Relaxed surfaces of DyFeO3 (Pnma)

Miller indices refer to the conventional cell with roughly a = 5.6 Å, b = 7.6 Å, c = 5.3 Å. A slab's termination, or an adsorbate's site, needn't be the most stable one. Unless it was free, the lattice is the bulk crystal's, which may come from another functional.

A (100) slab (8 Dy, 8 Fe and 24 O atoms), relaxed in r2SCAN:
40
Lattice="5.2561 0 0 0 7.5877 0 0 0 25.925" pbc="T T F"
O 1.761 3.946 7.915
O 1.76 7.436 7.915
Dy 2.481 1.897 8.538
O 4.707 5.691 8.46
Fe 0.114 3.935 8.847
Fe 0.114 7.447 8.847
O 0.331 1.897 8.876
Dy 2.593 5.691 9.023
O 3.669 0.417 9.854
O 3.669 3.377 9.854
O 0.98 4.238 10.537
O 0.981 7.144 10.537
Dy 5.084 1.897 11.133
O 3.226 5.691 11.296
Fe 2.637 3.832 11.529
Fe 2.637 7.55 11.529
O 2.031 1.897 11.666
Dy 0.081 5.691 12.046
O 4.222 0.432 12.66
O 4.222 3.362 12.66
O 1.594 4.226 13.265
O 1.594 7.156 13.265
Dy 2.709 1.897 13.879
O 4.659 5.691 14.259
Fe 0.009 0.038 14.396
Fe 0.009 3.756 14.396
O 0.598 1.897 14.629
Dy 2.456 5.691 14.792
O 3.609 0.444 15.387
O 3.609 3.35 15.388
O 1.041 4.211 16.071
O 1.041 7.171 16.071
Dy 5.221 1.897 16.902
O 2.959 5.691 17.049
Fe 2.742 0.141 17.078
Fe 2.742 3.653 17.078
Dy 5.109 5.691 17.387
O 2.079 1.897 17.465
O 4.389 0.152 18.01
O 4.389 3.642 18.01

A (100) slab with H added as an adsorbate (8 Dy, 8 Fe, 1 H and 24 O atoms, net moment 0.9 μB), relaxed in r2SCAN with the first 28 atoms held:
41
Lattice="5.2561 0 0 0 7.5877 0 0 0 25.925" pbc="T T F"
O 1.761 3.946 6.665
O 1.76 7.436 6.665
O 4.707 5.691 7.21
Dy 2.481 1.897 7.288
O 0.331 1.897 7.626
Fe 0.114 3.935 7.597
Fe 0.114 7.447 7.597
Dy 2.593 5.691 7.773
O 3.669 0.417 8.604
O 3.669 3.377 8.604
O 0.98 4.238 9.287
O 0.981 7.144 9.287
Dy 5.084 1.897 9.883
O 3.226 5.691 10.046
Fe 2.637 3.832 10.279
Fe 2.637 7.55 10.279
O 2.031 1.897 10.416
Dy 0.081 5.691 10.796
O 4.222 0.432 11.41
O 4.222 3.362 11.41
O 1.594 4.226 12.015
O 1.594 7.156 12.015
Dy 2.709 1.897 12.629
O 4.659 5.691 13.009
Fe 0.009 0.038 13.146
Fe 0.009 3.756 13.146
O 0.598 1.897 13.379
Dy 2.456 5.691 13.542
O 3.632 0.481 14.177
O 3.618 3.364 14.16
O 1.054 4.173 14.841
O 0.956 7.14 14.808
Dy 5.208 1.898 15.574
O 2.981 5.731 15.834
Fe 2.623 0.118 15.888
Fe 2.737 3.624 15.86
Dy 5.123 5.616 16.078
O 2.057 1.888 16.279
O 4.406 3.601 16.781
O 4.599 0.15 17.033
H 4.393 0.427 17.93

A (100) slab (8 Dy, 8 Fe and 24 O atoms), relaxed in HSE06+D4 with the first 28 atoms held:
40
Lattice="5.2561 0 0 0 7.5877 0 0 0 25.925" pbc="T T F"
O 1.761 3.946 6.665
O 1.76 7.436 6.665
O 4.707 5.691 7.21
Dy 2.481 1.897 7.288
O 0.331 1.897 7.626
Fe 0.114 3.935 7.597
Fe 0.114 7.447 7.597
Dy 2.593 5.691 7.773
O 3.669 0.417 8.604
O 3.669 3.377 8.604
O 0.98 4.238 9.287
O 0.981 7.144 9.287
Dy 5.084 1.897 9.883
O 3.226 5.691 10.046
Fe 2.637 3.832 10.279
Fe 2.637 7.55 10.279
O 2.031 1.897 10.416
Dy 0.081 5.691 10.796
O 4.222 0.432 11.41
O 4.222 3.362 11.41
O 1.594 4.226 12.015
O 1.594 7.156 12.015
Dy 2.709 1.897 12.629
O 4.659 5.691 13.009
Fe 0.009 0.038 13.146
Fe 0.009 3.756 13.146
O 0.598 1.897 13.379
Dy 2.456 5.691 13.542
O 3.607 0.446 14.124
O 3.607 3.348 14.124
O 1.047 4.216 14.808
O 1.047 7.166 14.808
Dy 5.234 1.897 15.644
Fe 2.752 0.142 15.809
Fe 2.752 3.652 15.809
O 2.965 5.691 15.782
Dy 5.107 5.691 16.102
O 2.077 1.897 16.199
O 4.395 0.15 16.733
O 4.395 3.644 16.733

A (100) slab with H added as an adsorbate (8 Dy, 8 Fe, 1 H and 24 O atoms, net moment 1 μB), relaxed in HSE06+D4 with the first 28 atoms held:
41
Lattice="5.2561 0 0 0 7.5877 0 0 0 25.925" pbc="T T F"
O 1.761 3.946 6.665
O 1.76 7.436 6.665
O 4.707 5.691 7.21
Dy 2.481 1.897 7.288
O 0.331 1.897 7.626
Fe 0.114 3.935 7.597
Fe 0.114 7.447 7.597
Dy 2.593 5.691 7.773
O 3.669 0.417 8.604
O 3.669 3.377 8.604
O 0.98 4.238 9.287
O 0.981 7.144 9.287
Dy 5.084 1.897 9.883
O 3.226 5.691 10.046
Fe 2.637 3.832 10.279
Fe 2.637 7.55 10.279
O 2.031 1.897 10.416
Dy 0.081 5.691 10.796
O 4.222 0.432 11.41
O 4.222 3.362 11.41
O 1.594 4.226 12.015
O 1.594 7.156 12.015
Dy 2.709 1.897 12.629
O 4.659 5.691 13.009
Fe 0.009 0.038 13.146
Fe 0.009 3.756 13.146
O 0.598 1.897 13.379
Dy 2.456 5.691 13.542
O 3.615 3.364 14.141
O 3.643 0.492 14.16
O 1.058 4.18 14.814
O 0.951 7.125 14.788
Dy 5.214 1.884 15.566
Fe 2.742 3.626 15.831
O 2.978 5.702 15.815
Fe 2.624 0.118 15.896
Dy 5.114 5.614 16.032
O 2.04 1.921 16.266
O 4.406 3.594 16.743
O 4.625 0.129 17.021
H 4.432 0.382 17.924
